Relaxed structures from a DFT study of ZrCl4 adsorbed on β-Si3N4(0001) with 6.0 F and 6.0 NH per nm²

They can include metastable forms and reference structures, such as a clean host or a free molecule. Learned potentials proposed many of the starting structures, and made any amorphous part.

A slab (Cl4F9H27N60Si45Zr), relaxed in r2SCAN+rVV10 with the first 60 atoms held:
146
Lattice="13.1581 0 0 -6.5791 11.3953 0 0 0 29" pbc="T T F"
H 10.907 0.976 5
H 6.859 1.361 5
H 1.971 1.461 5
H 4.328 4.775 5
H 0.28 5.159 5
H 8.55 5.26 5
H -2.251 8.573 5
H 6.859 8.957 5
H 1.971 9.058 5
H 4.546 1.866 5.36
H -0.657 2.727 5.36
H 9.268 3.005 5.359
H -2.033 5.664 5.36
H 5.922 6.525 5.36
H 2.689 6.803 5.359
H 4.546 9.463 5.36
H -0.657 10.323 5.36
H -3.89 10.602 5.359
N 8.772 0 6.197
Si 10.487 0.212 6.197
Si 7.731 1.379 6.197
Si 1.52 2.207 6.197
N -0.203 2.392 6.197
N 4.609 2.426 6.197
N 8.752 2.779 6.197
N 2.193 3.798 6.197
Si 3.908 4.011 6.197
Si 1.152 5.177 6.197
Si 8.099 6.006 6.197
N -1.97 6.225 6.197
N 6.376 6.191 6.197
N 2.173 6.577 6.197
N -4.386 7.597 6.197
Si -2.672 7.809 6.197
Si 7.731 8.975 6.197
Si 1.52 9.804 6.197
N -0.203 9.989 6.197
N 4.609 10.023 6.197
N -4.406 10.375 6.197
N 4.386 0 7.649
N 10.985 1.02 7.649
N 1.97 1.372 7.649
N 6.782 1.406 7.649
Si 5.059 1.591 7.649
Si -1.152 2.42 7.649
Si 9.251 3.586 7.649
N -2.193 3.799 7.649
N 4.406 4.818 7.649
N 0.203 5.205 7.649
N 8.549 5.171 7.649
Si -1.52 5.389 7.649
Si 5.427 6.218 7.649
Si 2.672 7.384 7.649
N 4.386 7.597 7.649
N -2.173 8.617 7.649
N 1.97 8.969 7.649
N 6.782 9.003 7.649
Si 5.059 9.188 7.649
Si -1.152 10.017 7.649
Si -3.908 11.183 7.649
N 8.771 0 9.103
Si 10.487 0.202 9.092
Si 7.738 1.386 9.093
Si 1.51 2.211 9.091
N -0.218 2.384 9.105
N 4.618 2.415 9.105
N 8.755 2.794 9.104
N 2.192 3.797 9.108
Si 3.909 4.001 9.092
Si 1.159 5.185 9.094
Si 8.089 6.01 9.093
N -1.956 6.215 9.105
N 6.361 6.185 9.104
N 2.176 6.593 9.104
N -4.386 7.598 9.103
Si -2.669 7.799 9.093
Si 7.738 8.983 9.092
Si 1.509 9.808 9.092
N -0.219 9.984 9.104
N 4.62 10.013 9.103
N -4.405 10.394 9.104
N 10.947 1.028 10.535
N 1.997 1.398 10.543
N 6.792 1.372 10.537
N 4.365 4.831 10.533
N 0.215 5.169 10.539
N 8.575 5.198 10.536
N -2.209 8.625 10.536
N 1.995 8.996 10.536
N 6.792 8.973 10.534
Si 5.076 1.59 10.573
Si -1.168 2.405 10.568
Si 9.242 3.602 10.572
Si -1.503 5.387 10.572
Si 5.417 6.206 10.57
Si 2.667 7.402 10.57
Si 5.076 9.188 10.571
Si -1.161 10.002 10.572
Si -3.912 11.193 10.572
N 4.386 0 10.676
N -2.193 3.798 10.672
N 4.387 7.599 10.671
N -0.145 2.349 11.944
N 4.61 2.506 11.944
N 8.687 2.744 11.946
N 6.44 6.151 11.942
N -1.968 6.298 11.946
N 2.112 6.544 11.945
N -0.14 9.949 11.947
N 4.611 10.099 11.944
N -4.472 10.339 11.945
Si 10.462 0.231 11.982
Si 7.726 1.351 11.982
Si 1.534 2.238 11.961
Si 3.889 4.036 11.982
Si 1.145 5.159 11.986
Si 8.127 6.016 11.982
Si -2.693 7.826 11.982
Si 7.723 8.944 11.981
Si 1.546 9.814 11.982
N 8.771 0 12.133
N 2.192 3.801 12.148
N -4.386 7.598 12.134
H 4.71 2.024 12.83
H -0.6 2.591 12.818
H 9.125 3.029 12.813
H -1.939 5.776 12.814
H 5.976 6.394 12.809
H 2.552 6.829 12.811
H 4.643 9.578 12.812
H -0.606 10.185 12.814
H -3.963 10.538 12.8
F 4.344 4.906 13.236
F -2.232 8.674 13.249
F 6.744 8.905 13.237
F 10.924 1.075 13.251
F 6.763 1.329 13.251
F 2.02 1.403 13.284
F 0.186 5.143 13.256
F 8.627 5.196 13.252
F 2.048 8.994 13.253
Cl 4.088 2.487 15.343
Cl -4.402 10.464 15.334
Cl 0.051 2.536 15.364
Zr 2.063 1.376 15.747
Cl 2.055 1.371 18.065

A slab (Cl4F9H27N60Si45Zr), relaxed in r2SCAN+rVV10 with the first 60 atoms held:
146
Lattice="13.1581 0 0 -6.5791 11.3953 0 0 0 29" pbc="T T F"
H 10.907 0.976 5
H 6.859 1.361 5
H 1.971 1.461 5
H 4.328 4.775 5
H 0.28 5.159 5
H 8.55 5.26 5
H -2.251 8.573 5
H 6.859 8.957 5
H 1.971 9.058 5
H 4.546 1.866 5.36
H -0.657 2.727 5.36
H 9.268 3.005 5.359
H -2.033 5.664 5.36
H 5.922 6.525 5.36
H 2.689 6.803 5.359
H 4.546 9.463 5.36
H -0.657 10.323 5.36
H -3.89 10.602 5.359
N 8.772 0 6.197
Si 10.487 0.212 6.197
Si 7.731 1.379 6.197
Si 1.52 2.207 6.197
N -0.203 2.392 6.197
N 4.609 2.426 6.197
N 8.752 2.779 6.197
N 2.193 3.798 6.197
Si 3.908 4.011 6.197
Si 1.152 5.177 6.197
Si 8.099 6.006 6.197
N -1.97 6.225 6.197
N 6.376 6.191 6.197
N 2.173 6.577 6.197
N -4.386 7.597 6.197
Si -2.672 7.809 6.197
Si 7.731 8.975 6.197
Si 1.52 9.804 6.197
N -0.203 9.989 6.197
N 4.609 10.023 6.197
N -4.406 10.375 6.197
N 4.386 0 7.649
N 10.985 1.02 7.649
N 1.97 1.372 7.649
N 6.782 1.406 7.649
Si 5.059 1.591 7.649
Si -1.152 2.42 7.649
Si 9.251 3.586 7.649
N -2.193 3.799 7.649
N 4.406 4.818 7.649
N 0.203 5.205 7.649
N 8.549 5.171 7.649
Si -1.52 5.389 7.649
Si 5.427 6.218 7.649
Si 2.672 7.384 7.649
N 4.386 7.597 7.649
N -2.173 8.617 7.649
N 1.97 8.969 7.649
N 6.782 9.003 7.649
Si 5.059 9.188 7.649
Si -1.152 10.017 7.649
Si -3.908 11.183 7.649
N 8.771 0.001 9.104
Si 10.489 0.201 9.092
Si 7.739 1.386 9.088
Si 1.51 2.211 9.093
N -0.219 2.387 9.103
N 4.624 2.416 9.104
N 8.754 2.795 9.104
N 2.194 3.798 9.103
Si 3.911 4 9.093
Si 1.161 5.183 9.092
Si 8.089 6.012 9.091
N -1.957 6.215 9.103
N 6.36 6.185 9.105
N 2.178 6.592 9.104
N -4.385 7.598 9.102
Si -2.669 7.8 9.093
Si 7.739 8.983 9.093
Si 1.509 9.807 9.093
N -0.219 9.987 9.106
N 4.62 10.011 9.106
N -4.403 10.392 9.104
N 10.949 1.027 10.536
N 1.99 1.397 10.537
N 6.791 1.379 10.539
N 4.379 4.817 10.54
N 0.215 5.17 10.535
N 8.575 5.2 10.533
N -2.206 8.625 10.537
N 1.994 8.994 10.536
N 6.795 8.97 10.538
Si 5.069 1.59 10.573
Si -1.165 2.407 10.568
Si 9.247 3.61 10.565
Si -1.5 5.388 10.569
Si 5.42 6.2 10.576
Si 2.666 7.398 10.572
Si 5.079 9.181 10.572
Si -1.164 10.005 10.573
Si -3.917 11.198 10.573
N 4.384 0.002 10.67
N -2.193 3.8 10.665
N 4.387 7.593 10.674
Si 7.759 1.352 11.949
N -0.15 2.356 11.944
N 8.694 2.751 11.944
N 6.443 6.144 11.949
N -1.967 6.295 11.942
N 2.107 6.541 11.945
N -0.143 9.963 11.949
N 4.615 10.092 11.947
N -4.465 10.34 11.949
Si 10.474 0.226 11.982
Si 1.535 2.218 11.981
N 4.601 2.488 11.957
Si 3.881 4.025 11.984
Si 1.146 5.148 11.982
Si 8.13 6.017 11.982
Si -2.692 7.824 11.982
Si 7.73 8.949 11.985
Si 1.543 9.811 11.982
N 2.189 3.795 12.131
N -4.384 7.598 12.131
N 2.198 11.393 12.12
H 4.449 1.901 12.773
H -0.616 2.589 12.812
H 9.134 3.034 12.812
H -1.933 5.777 12.811
H 5.975 6.36 12.821
H 2.555 6.818 12.811
H 4.653 9.575 12.817
H -0.626 10.156 12.82
H -4.007 10.614 12.812
F 4.326 4.891 13.244
F 8.649 5.196 13.245
F 10.924 1.072 13.253
F 6.81 1.35 13.274
F 2.025 1.4 13.254
F 0.185 5.125 13.252
F -2.224 8.655 13.256
F 6.767 8.923 13.254
F 2.043 8.997 13.254
Cl 4.558 0.149 14.778
Cl 6.55 3.624 15.297
Cl 8.48 0.217 15.629
Zr 6.422 1.322 15.664
Cl 5.895 1.247 17.922

A slab (Cl4F9H27N60Si45Zr), relaxed in r2SCAN+rVV10 with the first 60 atoms held:
146
Lattice="13.1581 0 0 -6.5791 11.3953 0 0 0 29" pbc="T T F"
H 10.907 0.976 5
H 6.859 1.361 5
H 1.971 1.461 5
H 4.328 4.775 5
H 0.28 5.159 5
H 8.55 5.26 5
H -2.251 8.573 5
H 6.859 8.957 5
H 1.971 9.058 5
H 4.546 1.866 5.36
H -0.657 2.727 5.36
H 9.268 3.005 5.359
H -2.033 5.664 5.36
H 5.922 6.525 5.36
H 2.689 6.803 5.359
H 4.546 9.463 5.36
H -0.657 10.323 5.36
H -3.89 10.602 5.359
N 8.772 0 6.197
Si 10.487 0.212 6.197
Si 7.731 1.379 6.197
Si 1.52 2.207 6.197
N -0.203 2.392 6.197
N 4.609 2.426 6.197
N 8.752 2.779 6.197
N 2.193 3.798 6.197
Si 3.908 4.011 6.197
Si 1.152 5.177 6.197
Si 8.099 6.006 6.197
N -1.97 6.225 6.197
N 6.376 6.191 6.197
N 2.173 6.577 6.197
N -4.386 7.597 6.197
Si -2.672 7.809 6.197
Si 7.731 8.975 6.197
Si 1.52 9.804 6.197
N -0.203 9.989 6.197
N 4.609 10.023 6.197
N -4.406 10.375 6.197
N 4.386 0 7.649
N 10.985 1.02 7.649
N 1.97 1.372 7.649
N 6.782 1.406 7.649
Si 5.059 1.591 7.649
Si -1.152 2.42 7.649
Si 9.251 3.586 7.649
N -2.193 3.799 7.649
N 4.406 4.818 7.649
N 0.203 5.205 7.649
N 8.549 5.171 7.649
Si -1.52 5.389 7.649
Si 5.427 6.218 7.649
Si 2.672 7.384 7.649
N 4.386 7.597 7.649
N -2.173 8.617 7.649
N 1.97 8.969 7.649
N 6.782 9.003 7.649
Si 5.059 9.188 7.649
Si -1.152 10.017 7.649
Si -3.908 11.183 7.649
N 8.772 0 9.11
Si 10.489 0.202 9.092
Si 7.739 1.386 9.092
Si 1.51 2.211 9.093
N -0.219 2.386 9.104
N 4.622 2.416 9.104
N 8.755 2.795 9.104
N 2.193 3.798 9.104
Si 3.91 4 9.093
Si 1.159 5.184 9.093
Si 8.089 6.009 9.093
N -1.958 6.214 9.104
N 6.36 6.185 9.104
N 2.176 6.593 9.104
N -4.386 7.597 9.104
Si -2.67 7.799 9.093
Si 7.739 8.982 9.093
Si 1.509 9.807 9.092
N -0.219 9.983 9.104
N 4.622 10.013 9.104
N -4.403 10.391 9.104
N 10.946 1.029 10.536
N 1.995 1.398 10.536
N 6.793 1.368 10.536
N 4.371 4.827 10.536
N 0.213 5.17 10.536
N 8.574 5.197 10.537
N -2.208 8.625 10.537
N 1.998 8.998 10.535
N 6.793 8.969 10.537
Si 5.076 1.588 10.571
Si -1.163 2.407 10.571
Si 9.243 3.602 10.571
Si -1.504 5.388 10.572
Si 5.418 6.205 10.572
Si 2.665 7.4 10.571
Si 5.077 9.186 10.571
Si -1.162 10.002 10.571
Si -3.915 11.198 10.572
N 4.386 -0.001 10.674
N -2.194 3.799 10.674
N 4.386 7.597 10.674
N -0.139 2.354 11.944
N 4.609 2.501 11.944
N 8.686 2.742 11.944
N 6.439 6.151 11.946
N -1.968 6.299 11.946
N 2.108 6.54 11.944
N -0.139 9.95 11.944
N 4.61 10.098 11.944
N -4.472 10.34 11.946
Si 10.467 0.232 11.981
Si 7.723 1.353 11.982
Si 1.547 2.217 11.981
Si 3.885 4.03 11.981
Si 1.146 5.148 11.981
Si 8.126 6.016 11.983
Si -2.694 7.828 11.983
Si 7.725 8.947 11.983
Si 1.546 9.811 11.981
N 2.193 3.798 12.134
N -4.386 7.597 12.136
N 8.772 0 12.17
H 4.628 1.975 12.809
H -0.605 2.594 12.81
H 9.123 3.022 12.815
H -1.946 5.774 12.812
H 5.973 6.392 12.812
H 2.553 6.821 12.809
H 4.631 9.579 12.815
H -0.6 10.185 12.815
H -4.026 10.62 12.812
F 10.939 1.089 13.241
F 6.746 1.332 13.242
F 2.053 8.975 13.241
F 2.048 1.398 13.254
F 4.344 4.873 13.254
F 0.186 5.124 13.254
F 8.627 5.194 13.254
F -2.233 8.673 13.254
F 6.763 8.923 13.254
Cl 8.92 2.23 15.549
Cl 4.061 10.151 15.543
Cl 0.189 10.397 15.542
Zr 2.196 11.389 16.196
Cl 2.196 11.383 18.512
